Relaxed structures: In0.5625Al0.4375As/GaAs0.1875Sb0.8125 on GaAs0.1875Sb0.8125(110)

Each layer is strained to the substrate's lattice, and an alloy is one quasirandom cell.

Bulk In0.5625Al0.4375As, strained in its (110) plane (7 Al, 16 As and 9 In atoms), relaxed in r2SCAN+rVV10:
32
Lattice="8.5178 0 0 0 12.046 0 0 0 8.2245" pbc="T T T"
As 2.237 4.531 0.921
As 6.375 10.465 0.924
In 4.291 0.03 0.993
In 8.477 0.044 0.99
As 6.273 4.42 1.027
Al 4.29 5.951 0.995
In 8.482 5.951 0.989
As 2.132 10.582 1.031
As 8.407 1.638 3.084
In 2.18 3.017 3.098
Al 6.339 3.017 3.099
As 4.262 7.314 3.085
As 0.006 7.516 3.093
In 2.19 8.991 3.109
In 6.335 8.986 3.107
As 4.375 1.498 3.179
As 6.285 4.444 5.141
As 2.241 10.674 5.142
Al 4.291 0.041 5.177
In 8.482 0.039 5.176
As 2.229 4.555 5.247
Al 4.291 5.956 5.172
In 8.483 5.95 5.176
As 6.272 10.558 5.25
As 4.261 1.611 7.101
As 0.002 1.75 7.193
Al 2.179 3.037 7.181
Al 6.342 3.026 7.181
As 4.375 7.429 7.194
As 8.411 7.632 7.182
In 2.185 8.993 7.175
Al 6.341 8.998 7.178

A superlattice of the two layers (14 Al, 38 As, 32 Ga, 18 In and 26 Sb atoms), relaxed in r2SCAN:
128
Lattice="8.5178 0 0 0 12.046 0 0 0 33.4973" pbc="T T T"
As 2.234 4.483 0.984
In 8.494 5.886 1.04
As 6.377 10.417 1.004
As 2.143 10.461 1.007
In 8.498 11.965 1.049
As 6.279 4.402 1.125
Al 4.276 5.886 1.122
In 4.28 11.989 1.063
As 8.414 1.561 3.111
In 2.184 2.931 3.136
Al 6.342 2.932 3.144
As 0.006 7.448 3.143
In 2.193 8.907 3.12
As 4.374 1.419 3.238
As 4.26 7.244 3.188
In 6.334 8.901 3.158
As 2.239 10.603 5.149
As 6.287 4.36 5.184
Al 4.291 5.867 5.246
In 8.483 5.87 5.223
Al 4.289 12.012 5.233
In 8.482 12.014 5.215
As 2.228 4.471 5.293
As 6.271 10.486 5.293
As 4.259 1.535 7.158
As 0.001 1.67 7.244
Al 6.345 2.946 7.22
Al 2.175 2.96 7.232
As 4.374 7.357 7.246
As 8.411 7.551 7.235
In 2.18 8.919 7.186
Al 6.343 8.922 7.218
As 2.235 4.451 9.201
As 6.376 10.392 9.185
As 6.275 4.348 9.276
Al 4.288 5.871 9.258
In 8.483 5.882 9.281
As 2.129 10.502 9.27
In 4.287 11.997 9.275
In 8.477 12.015 9.273
Al 6.341 2.94 11.334
As 4.263 7.238 11.334
In 2.187 8.908 11.344
As 8.406 1.558 11.38
In 2.18 2.934 11.38
As 0.002 7.431 11.408
In 6.337 8.912 11.361
As 4.38 1.422 11.462
As 6.28 4.359 13.36
Al 4.287 5.875 13.411
As 2.243 10.61 13.357
As 2.234 4.469 13.537
In 8.483 5.854 13.498
As 6.274 10.483 13.503
Al 4.284 12.022 13.471
In 8.491 12.003 13.482
As 4.238 1.528 15.436
Al 6.359 2.91 15.363
As 4.345 7.391 15.383
In 2.164 8.94 15.382
Al 6.36 8.901 15.408
As 0.014 1.653 15.528
Al 2.151 3.007 15.512
As 8.437 7.522 15.529
Ga 4.277 0.077 17.447
Ga 4.176 5.973 17.435
Ga 8.5 0.215 17.54
Sb 6.411 4.534 17.474
As 2.089 4.569 17.485
Ga 0.061 6.092 17.545
Sb 6.427 10.597 17.469
Sb 2.091 10.67 17.568
Ga 2.041 3.105 19.519
Sb 4.243 7.58 19.534
As 0.015 1.617 19.593
Sb 4.252 1.613 19.567
Ga 6.486 3.02 19.619
As 0.017 7.571 19.574
Ga 2.031 9.039 19.628
Ga 6.489 9.021 19.579
Ga 0.017 0.176 21.632
Ga 0.007 6.187 21.63
Ga 4.244 0.069 21.689
Sb 2.096 4.6 21.709
Sb 6.422 4.607 21.713
Ga 4.253 6.088 21.688
Sb 2.096 10.609 21.731
Sb 6.423 10.611 21.702
Sb 0.014 1.609 23.87
Sb 4.24 1.606 23.856
Ga 6.402 3.117 23.88
Sb 0.017 7.582 23.869
Sb 4.243 7.576 23.878
Ga 2.113 9.136 23.899
Ga 6.407 9.113 23.883
Ga 2.107 3.193 23.96
Ga 4.261 0.056 25.99
As 2.089 4.594 26.023
Ga 4.156 5.995 26.025
Sb 6.423 10.617 26.034
Ga -0.001 0.161 26.077
Sb 6.41 4.587 26.056
Ga 0.082 6.09 26.062
Sb 2.097 10.621 26.059
Ga 2.04 3.099 28.026
As 0.022 1.614 28.084
Sb 4.244 1.612 28.083
As 0.02 7.579 28.068
Sb 4.243 7.578 28.128
Ga 6.487 9.003 28.114
Ga 6.485 3.01 28.166
Ga 2.034 9.032 28.16
Ga 0.012 0.184 30.121
Ga 0.003 6.197 30.111
Ga 4.251 0.049 30.18
Sb 2.092 4.606 30.209
Sb 6.427 10.61 30.231
Sb 6.43 4.604 30.282
Ga 4.259 6.078 30.268
Sb 2.093 10.604 30.277
Sb 4.266 1.6 32.314
Sb 8.517 1.626 32.334
Sb 8.516 7.607 32.326
Ga 2.14 3.142 32.417
Ga 6.383 9.121 32.432
Ga 6.384 3.148 32.492
Sb 4.269 7.533 32.479
Ga 2.143 9.115 32.468
